Relaxed point defects in In2O3 (Ia-3)

Each is one defect in a periodic cell, named by the atoms that it adds and removes. Nearby atoms may have rearranged, and its site needn't be the most stable one. Unless it was free, the lattice is the bulk crystal's, which may come from another functional.

One interstitial Ge atom (GeIn32O48, charge +2), loosely relaxed in r2SCAN:
81
Lattice="0 0 -10.1578 0 10.1578 0 10.1578 0 0" pbc="T T T"
In 2.656 3.016 -10.156
In 5.087 5.103 -10.15
O 3.773 1.381 -9.248
O 6.524 3.762 -9.199
O 1.409 6.528 -9.164
O 8.637 8.739 -9.163
Ge 1.102 1.103 -9.059
O 9.365 1.292 -8.93
O 1.235 9.363 -8.87
O 6.531 0.999 -8.755
O 0.916 3.77 -8.783
O 6.019 6.509 -8.807
O 4.076 8.769 -8.784
O 3.754 4.155 -8.704
O 8.799 6.044 -8.731
In 5.132 2.562 -7.963
In 10.115 7.596 -7.931
In 7.978 0.003 -7.594
In 2.2 5.131 -7.601
In 7.271 5.091 -7.607
In 3.017 0.009 -7.509
In 5.087 7.617 -7.261
In 0.008 2.656 -7.145
O 8.815 4.153 -6.473
O 3.743 6.064 -6.494
O 6.426 9.2 -6.513
O 1.38 0.918 -6.392
O 4.156 1.46 -6.409
O 6.065 3.671 -6.422
O 0.964 6.523 -6.401
O 9.193 8.755 -6.419
O 8.768 1.379 -6.088
O 1.461 3.754 -6.008
O 6.505 6.428 -6.049
O 3.69 8.815 -6.012
In 5.103 0.012 -5.077
In 7.617 2.903 -5.076
In 0.014 5.086 -5.06
In 5.085 5.085 -5.079
In 2.558 7.271 -5.073
In 7.615 7.958 -5.085
In 0.002 0.002 -5.034
In 2.563 2.2 -5.031
O 6.509 1.356 -4.146
O 3.672 3.742 -4.099
O 8.723 6.409 -4.126
O 1.433 8.798 -4.12
O 6.038 8.72 -3.755
O 9.201 3.65 -3.738
O 6.429 4.114 -3.659
O 1.357 6.018 -3.655
O 4.115 6.505 -3.736
O 3.763 0.963 -3.64
O 1 1.408 -3.633
O 8.822 9.184 -3.627
In 0.008 7.549 -2.969
In 5.092 2.557 -2.893
In 7.195 0.006 -2.614
In 7.959 5.079 -2.55
In 2.233 10.114 -2.567
In 2.905 5.086 -2.547
In 0.004 2.57 -2.185
In 5.079 7.613 -2.205
O 8.739 1 -1.526
O 6.044 1.431 -1.366
O 1.38 4.075 -1.395
O 6.41 6.037 -1.442
O 1.001 8.638 -1.424
O 3.746 9.192 -1.409
O 4.154 3.69 -1.349
O 9.185 6.536 -1.342
O 8.754 3.745 -0.971
O 3.651 6.424 -0.963
O 6.537 8.822 -0.98
O 1.293 1.235 -0.798
In 9.696 9.696 -0.467
In 7.596 2.232 -0.05
In 5.129 0.001 -0.003
In 0.003 5.128 -0.004
In 7.55 7.194 0
In 2.57 7.977 -0.002

One interstitial Ge atom (GeIn32O48, charge +4), relaxed in r2SCAN:
81
Lattice="0 0 -10.1578 0 10.1578 0 10.1578 0 0" pbc="T T T"
In 10.154 0.072 -10.154
In 0.073 5.081 -10.154
O 3.616 1.376 -9.197
O 6.497 3.827 -9.229
O 1.454 6.413 -9.166
O 8.388 8.763 -8.963
O 3.99 8.78 -8.889
O 6.346 1.088 -8.78
O 9.167 1.453 -8.821
O 0.975 3.67 -8.803
O 3.773 4.175 -8.76
O 6.272 6.842 -8.762
O 1.25 9.228 -8.738
O 8.763 6.273 -8.392
In 5.007 2.58 -7.968
In 0.276 7.622 -7.851
In 2.847 0.057 -7.651
In 7.85 0.277 -7.613
In 7.385 4.801 -7.623
In 2.231 5.02 -7.584
Ge 7.618 7.618 -7.617
In 4.801 7.612 -7.385
In 0.071 2.497 -7.268
O 6.472 8.962 -6.844
O 1.305 0.901 -6.476
O 8.89 3.99 -6.456
O 3.828 6.005 -6.497
O 8.964 8.393 -6.472
O 4.103 1.406 -6.433
O 6.069 3.624 -6.414
O 1.088 6.455 -6.346
O 6.847 6.472 -6.271
O 3.624 8.821 -6.069
O 8.739 1.25 -6.007
O 1.461 3.7 -6.039
In 2.533 2.168 -5.052
In 5.082 5.004 -5.081
In 5.005 10.153 -5.082
In 7.651 2.845 -5.021
In 0.052 5.026 -5.026
In 2.581 7.267 -5.007
In 10.154 10.152 -5.006
In 7.613 7.851 -4.801
O 6.476 1.304 -4.175
O 3.654 3.722 -4.121
O 1.406 8.802 -4.102
O 8.78 6.346 -3.99
O 4.176 6.475 -3.774
O 6.006 8.738 -3.827
O 3.722 0.957 -3.655
O 0.957 1.422 -3.723
O 9.196 3.617 -3.701
O 6.433 4.102 -3.671
O 1.377 6.039 -3.617
O 8.821 9.167 -3.624
In 5.052 2.532 -2.908
In 0.057 7.584 -2.846
In 7.267 0.07 -2.58
In 2.17 0.025 -2.533
In 7.969 5.007 -2.497
In 2.908 5.051 -2.545
In 0.026 2.544 -2.17
In 5.021 7.65 -2.231
O 6.415 6.068 -1.454
O 3.701 9.196 -1.461
O 8.804 0.975 -1.406
O 6.04 1.46 -1.377
O 4.121 3.654 -1.355
O 1.356 4.119 -1.423
O 0.901 8.759 -1.304
O 9.23 6.497 -1.25
O 6.456 8.889 -1.087
O 1.423 1.354 -0.957
O 3.672 6.432 -0.976
O 8.76 3.773 -0.903
In 7.623 7.383 -0.276
In 5.026 0.051 -0.052
In 7.585 2.232 -0.057
In 5.082 5.082 -0.073
In 2.497 7.967 -0.071
In 2.545 2.908 -0.026

One interstitial Ge atom (GeIn32O48, charge +3, atomic moments summing to 0.8 μB), loosely relaxed in r2SCAN:
81
Lattice="0 0 -10.1578 0 10.1578 0 10.1578 0 0" pbc="T T T"
In 5.099 5.116 -10.154
In 5.107 10.155 -10.156
O 3.616 1.356 -9.21
O 6.509 3.756 -9.192
O 1.407 6.505 -9.158
O 8.664 8.736 -9.152
Ge 1.104 1.103 -9.058
O 9.416 1.297 -8.881
O 1.282 9.415 -8.864
O 6.506 1.005 -8.757
O 0.954 3.614 -8.806
O 6.037 6.508 -8.807
O 4.086 8.753 -8.786
O 3.756 4.15 -8.718
O 8.812 6.013 -8.734
In 5.109 2.57 -7.95
In 10.101 7.568 -7.916
In 2.215 5.108 -7.594
In 7.259 5.09 -7.603
In 7.969 10.154 -7.589
In 3.047 10.112 -7.483
In 5.103 7.602 -7.255
In 10.112 2.681 -7.117
O 1.357 0.953 -6.55
O 8.797 4.173 -6.455
O 3.75 6.055 -6.497
O 6.426 9.2 -6.51
O 4.151 1.446 -6.409
O 6.057 3.666 -6.415
O 0.972 6.508 -6.408
O 9.198 8.754 -6.418
O 8.753 1.377 -6.077
O 1.446 3.755 -6.013
O 6.512 6.428 -6.044
O 3.709 8.797 -5.991
In 5.115 0.01 -5.066
In 10.156 0.007 -5.056
In 2.57 2.214 -5.055
In 7.603 2.909 -5.061
In 5.092 5.091 -5.071
In 2.561 7.259 -5.074
In 7.614 7.96 -5.074
In 0.011 5.098 -5.048
O 1.431 8.812 -4.151
O 6.508 1.357 -4.128
O 3.666 3.748 -4.107
O 8.725 6.418 -4.119
O 3.756 0.972 -3.656
O 1.005 1.406 -3.658
O 9.202 3.653 -3.737
O 6.429 4.119 -3.651
O 1.358 6.035 -3.656
O 4.12 6.511 -3.735
O 6.045 8.724 -3.746
O 8.829 9.199 -3.619
In 0.007 7.562 -2.971
In 5.091 2.56 -2.904
In 7.193 0.006 -2.601
In 2.909 5.102 -2.561
In 2.248 10.1 -2.596
In 7.962 5.09 -2.55
In 10.155 2.573 -2.194
In 5.09 7.614 -2.204
O 8.736 1.012 -1.501
O 6.012 1.429 -1.352
O 4.173 3.708 -1.366
O 1.378 4.085 -1.41
O 6.419 6.046 -1.441
O 1.012 8.664 -1.428
O 3.746 9.197 -1.41
O 9.202 6.543 -1.336
O 8.754 3.745 -0.966
O 3.655 6.426 -0.963
O 6.545 8.828 -0.964
O 1.298 1.281 -0.746
In 9.689 9.689 -0.475
In 7.568 2.247 -0.064
In 2.681 3.045 -0.051
In 0.008 5.107 -0.007
In 7.564 7.193 -0.001
In 2.574 7.969 -0.01
